Relaxed surfaces of Sc2WO6 (P42/mnm)

Miller indices refer to the conventional cell with roughly a = 4.8 Å, c = 9.5 Å. A slab's termination, or an adsorbate's site, needn't be the most stable one. Unless it was free, the lattice is the bulk crystal's, which may come from another functional.

A (110) slab (48 O, 16 Sc and 8 W atoms), relaxed in r2SCAN:
72
Lattice="6.724 0 0 0 9.333 0 0 0 28.8519" pbc="T T F"
O 0 0 7.345
O 3.362 3.194 8.105
O 3.362 6.139 8.105
W 0 0 9.048
W 3.362 4.666 9.115
O 1.373 4.666 9.207
O 5.351 4.666 9.207
O 1.301 1.44 9.271
O 5.424 1.44 9.271
O 1.301 7.893 9.271
O 5.424 7.893 9.271
Sc 0 3.105 9.502
Sc 0 6.228 9.502
Sc 3.362 1.68 9.588
Sc 3.362 7.653 9.588
O 3.362 3.297 10.663
O 3.362 6.036 10.663
O 3.362 0 10.778
O 0 0 11.325
O 0 3.248 11.456
O 0 6.085 11.456
Sc 0 1.5 12.611
Sc 0 7.833 12.611
O 2.095 1.432 12.724
O 4.629 1.432 12.724
Sc 3.362 3.117 12.704
Sc 3.362 6.216 12.704
O 2.095 7.901 12.724
O 4.629 7.901 12.724
W 3.362 0 12.801
O 1.923 4.666 12.772
O 4.801 4.666 12.772
W 0 4.666 12.859
O 0 3.227 14.022
O 0 6.106 14.022
O 0 0 14.174
O 3.362 0 14.678
O 3.362 3.227 14.83
O 3.362 6.106 14.83
W 3.362 4.666 15.993
W 0 0 16.051
O 1.267 1.432 16.128
O 5.457 1.432 16.128
Sc 0 3.117 16.148
O 1.439 4.666 16.08
O 5.285 4.666 16.08
Sc 0 6.216 16.148
O 1.267 7.901 16.128
O 5.457 7.901 16.128
Sc 3.362 1.5 16.241
Sc 3.362 7.833 16.241
O 3.362 3.248 17.396
O 3.362 6.085 17.396
O 3.362 0 17.527
O 0 0 18.074
O 0 3.297 18.189
O 0 6.036 18.189
Sc 0 1.68 19.263
Sc 0 7.653 19.263
Sc 3.362 3.105 19.35
Sc 3.362 6.228 19.35
O 2.061 1.44 19.581
O 4.663 1.44 19.581
O 1.989 4.666 19.645
O 4.735 4.666 19.645
O 2.061 7.893 19.581
O 4.663 7.893 19.581
W 0 4.666 19.737
W 3.362 0 19.804
O 0 3.194 20.747
O 0 6.139 20.747
O 3.362 0 21.507

A (110) slab (48 O, 16 Sc and 8 W atoms), relaxed in r2SCAN:
72
Lattice="6.724 0 0 0 9.333 0 0 0 27.8442" pbc="T T F"
O 0 0 7.477
O 0 3.272 7.453
O 0 6.061 7.453
Sc 0 1.523 8.572
W 0 4.666 8.583
Sc 0 7.81 8.572
O 2.016 4.666 8.711
O 4.708 4.666 8.711
O 2.137 1.374 8.776
O 4.587 1.374 8.776
O 2.137 7.959 8.776
O 4.587 7.959 8.776
Sc 3.362 3.13 9.05
Sc 3.362 6.203 9.05
W 3.362 0 9.176
O 0 3.245 10.023
O 0 6.088 10.023
O 0 0 10.256
O 3.362 0 10.954
O 3.362 3.19 11.024
O 3.362 6.143 11.024
Sc 0 3.114 11.997
Sc 0 6.219 11.997
W 0 0 12.085
O 1.283 1.427 12.213
O 5.441 1.427 12.213
O 1.451 4.666 12.188
O 5.273 4.666 12.188
O 1.283 7.906 12.213
O 5.441 7.906 12.213
W 3.362 4.666 12.343
Sc 3.362 1.58 12.473
Sc 3.362 7.753 12.473
O 3.362 3.286 13.613
O 3.362 6.047 13.613
O 3.362 0 13.719
O 0 0 14.126
O 0 3.286 14.231
O 0 6.047 14.231
Sc 0 1.58 15.371
Sc 0 7.753 15.371
W 0 4.666 15.501
O 2.079 1.427 15.631
O 4.645 1.427 15.631
O 2.079 7.906 15.631
O 4.645 7.906 15.631
O 1.911 4.666 15.657
O 4.813 4.666 15.657
W 3.362 0 15.76
Sc 3.362 3.114 15.847
Sc 3.362 6.219 15.847
O 0 3.19 16.821
O 0 6.143 16.821
O 0 0 16.891
O 3.362 0 17.588
O 3.362 3.245 17.821
O 3.362 6.088 17.821
W 0 0 18.668
Sc 0 3.13 18.794
Sc 0 6.203 18.794
O 1.225 1.374 19.068
O 5.499 1.374 19.068
O 1.346 4.666 19.133
O 5.378 4.666 19.133
O 1.225 7.959 19.068
O 5.499 7.959 19.068
Sc 3.362 1.523 19.272
W 3.362 4.666 19.261
Sc 3.362 7.81 19.272
O 3.362 0 20.367
O 3.362 3.272 20.391
O 3.362 6.061 20.391

A (100) slab (36 O, 12 Sc and 6 W atoms), relaxed in r2SCAN:
54
Lattice="4.7546 0 0 0 9.333 0 0 0 28.8075" pbc="T T F"
O 0.553 4.666 7.416
O 0.726 1.361 7.513
O 0.726 7.972 7.513
Sc 0.068 3.132 8.414
Sc 0.068 6.201 8.414
W 0.207 0 8.581
O 3.714 1.371 9.248
O 3.714 7.962 9.248
O 3.637 4.666 9.409
O 1.396 0 9.927
O 1.443 3.216 9.951
O 1.443 6.117 9.951
W 2.369 4.666 10.797
Sc 2.509 1.582 10.862
Sc 2.509 7.751 10.862
O 3.327 3.264 11.715
O 3.327 6.069 11.715
O 3.462 0 11.837
O 1.038 4.666 12.217
O 0.964 1.426 12.318
O 0.964 7.907 12.318
W 0.074 0 13.224
Sc 0.055 3.113 13.208
Sc 0.055 6.22 13.208
O 3.892 1.427 14.108
O 3.892 7.906 14.108
O 3.789 4.666 14.214
O 1.411 0 14.594
O 1.515 3.239 14.7
O 1.515 6.094 14.7
Sc 2.433 1.554 15.599
W 2.452 4.666 15.584
Sc 2.433 7.779 15.599
O 3.341 3.24 16.489
O 3.341 6.093 16.489
O 3.415 0 16.591
O 1.085 4.666 16.971
O 0.95 1.402 17.092
O 0.95 7.931 17.092
Sc 0.132 3.085 17.946
Sc 0.132 6.248 17.946
W 4.746 0 18.01
O 3.82 1.451 18.856
O 3.774 4.666 18.881
O 3.82 7.882 18.856
O 1.259 0 19.398
O 1.337 3.295 19.56
O 1.337 6.037 19.56
W 2.584 4.666 20.226
Sc 2.445 1.534 20.394
Sc 2.445 7.799 20.394
O 3.104 3.305 21.295
O 3.104 6.028 21.295
O 2.93 0 21.392

A (211) slab (60 O, 20 Sc and 10 W atoms), relaxed in r2SCAN:
90
Lattice="10.4743 0 0 4.3165 9.7159 0 0 0 26.7686" pbc="T T F"
O 13.398 8.775 7.379
O 4.193 4.345 7.715
O 4.817 1.802 8.402
O 6.959 3.368 8.409
O 11.006 8.06 8.402
Sc 5.747 0.066 8.802
W 5.234 3.507 8.938
Sc 2.55 4.851 8.856
W 12.739 8.459 8.92
O 3.088 6.711 9.126
O 7.63 0.545 9.215
O 11.134 4.768 9.5
O 5.865 5.39 9.699
O 2.142 0.63 9.946
O 14.374 9.022 9.91
Sc 7.826 2.393 10.046
O 3.583 3.791 10.115
Sc 4.945 7.182 10.052
O 9.134 9.252 10.433
O 8.771 4.082 10.548
O 6.88 7.762 10.514
O 6.021 2.689 10.689
Sc 7.605 5.829 10.702
Sc 10.797 0.892 10.943
O 11.969 7.991 11.057
W 10.489 4.663 11.235
O 11.289 2.86 11.3
O 9.616 6.339 11.265
W 7.424 9.552 11.254
O 8.876 1.38 11.584
O 3.707 1.503 11.927
O 12.167 5.217 11.946
O 4.395 6.697 11.893
Sc 2.738 3.393 12.026
Sc 10.214 8.237 12.022
O 5.754 9.648 12.259
O 6.92 5.503 12.528
Sc 5.558 2.248 12.618
Sc 12.873 7.106 12.58
O 6.602 0.401 12.725
O 4.601 4.133 12.754
O 8.233 8.614 12.771
O 9.847 4.29 13.077
O 13.512 8.973 13.295
W 8.316 0.959 13.384
W 5.237 5.817 13.384
O 7.437 2.66 13.473
O 11.101 7.344 13.691
O 10.03 1.517 14.043
O 2.242 3.02 13.997
O 5.874 7.5 14.015
Sc 8.076 4.528 14.188
O 3.555 6.131 14.24
Sc 4.917 9.385 14.15
O 4.72 1.986 14.509
Sc 10.734 3.397 14.746
Sc 7.736 8.241 14.742
O 2.451 0.415 14.842
O 8.781 6.416 14.823
O 6.079 4.936 14.876
O 7.756 0.538 15.185
W 3.05 2.082 15.515
O 11.333 5.294 15.503
W 10.46 6.97 15.534
O 9.659 8.774 15.468
O 8.979 3.643 15.711
Sc 5.835 1.026 15.826
Sc 2.869 5.805 16.067
O 4.453 8.944 16.079
O 12.177 7.552 16.221
O 1.34 2.382 16.335
O 3.594 3.872 16.254
Sc 5.529 4.451 16.717
O 6.891 7.843 16.653
Sc 13.123 9.24 16.723
O 4.015 1.287 16.823
O 6.575 2.612 16.859
O 4.609 6.244 17.07
O 9.814 6.865 17.269
O 9.002 1.372 17.553
O 7.386 4.922 17.642
W 8.209 3.175 17.849
W 5.24 8.126 17.831
Sc 7.924 6.783 17.913
Sc 10.885 1.852 17.966
O 1.341 0.116 18.367
O 9.943 3.573 18.367
O 13.99 8.266 18.36
O 6.282 7.289 19.054
O 7.55 2.858 19.39

A (201) slab (60 O, 20 Sc and 10 W atoms), relaxed in r2SCAN:
90
Lattice="4.7546 0 0 0 19.262 0 0 0 27.721" pbc="T T F"
O 0.543 6.72 7.471
O 0.783 9.412 8.127
O 3.429 3.339 8.273
Sc 4.599 4.936 8.293
O 1.591 1.425 8.609
W 0.192 7.882 8.842
O 0.535 12.592 8.801
O 3.68 6.364 9.269
O 1.359 4.407 9.393
O 3.745 17.433 9.416
Sc 2.526 18.985 9.4
Sc 0.07 10.897 9.488
W 2.336 2.708 9.649
O 3.7 8.997 9.787
O 0.981 15.676 9.765
O 1.384 7.505 10.116
Sc 0.093 13.801 10.182
O 3.457 1.25 10.269
O 1.076 18.519 10.541
Sc 2.467 5.683 10.765
O 3.647 12.126 10.795
W 0.044 16.794 10.807
O 3.4 3.918 10.93
O 1.445 10.601 10.968
O 1.094 2.428 11.114
O 3.74 15.346 11.351
Sc 2.471 8.798 11.469
O 1.426 13.382 11.64
Sc 0.052 0.63 11.74
O 3.444 7.049 11.996
O 3.794 18.132 12.045
O 0.939 5.531 12.105
W 2.393 11.792 12.191
O 1.317 16.567 12.306
Sc 0.029 3.669 12.44
O 3.328 10.215 12.687
O 0.956 8.29 12.821
Sc 2.342 14.851 12.847
O 3.762 1.938 13.057
O 1.488 0.436 13.195
O 3.297 12.99 13.341
W 0.042 6.682 13.354
O 1.039 11.463 13.54
Sc 2.449 17.841 13.528
O 3.859 5.084 13.799
O 1.482 3.201 13.922
Sc 0.071 9.706 14.193
O 3.416 16.084 14.181
W 2.419 1.603 14.367
O 0.92 14.557 14.38
O 3.865 7.849 14.526
O 1.384 6.347 14.664
Sc 4.719 12.696 14.874
O 3.333 19.257 14.9
O 0.951 17.332 15.034
Sc 2.406 4.616 15.281
O 3.695 10.98 15.415
W 0.016 15.755 15.53
O 3.316 2.754 15.616
O 1.067 1.236 15.725
O 1.417 9.415 15.676
Sc 2.429 7.655 15.981
O 3.803 14.165 16.081
Sc 0.094 18.749 16.252
O 1.363 12.201 16.37
O 3.472 5.857 16.607
O 1.022 4.367 16.791
O 3.823 16.946 16.753
W 2.422 10.753 16.914
O 1.27 15.421 16.926
Sc 0.09 2.602 16.956
O 3.453 9.028 17.18
O 1.08 7.035 17.452
Sc 2.47 13.746 17.539
O 3.761 0.78 17.605
O 1.323 18.55 17.934
O 3.358 11.871 17.956
W 4.714 5.577 18.072
Sc 2.448 16.65 18.233
O 3.736 3.878 18.328
Sc 0.148 8.562 18.321
O 1.368 10.114 18.305
O 1.302 1.921 18.452
W 2.57 0.403 18.879
O 2.912 14.955 18.92
O 3.968 6.86 19.112
Sc 2.222 3.349 19.428
O 1.052 4.946 19.448
O 3.161 18.135 19.594
O 2.92 1.565 20.25
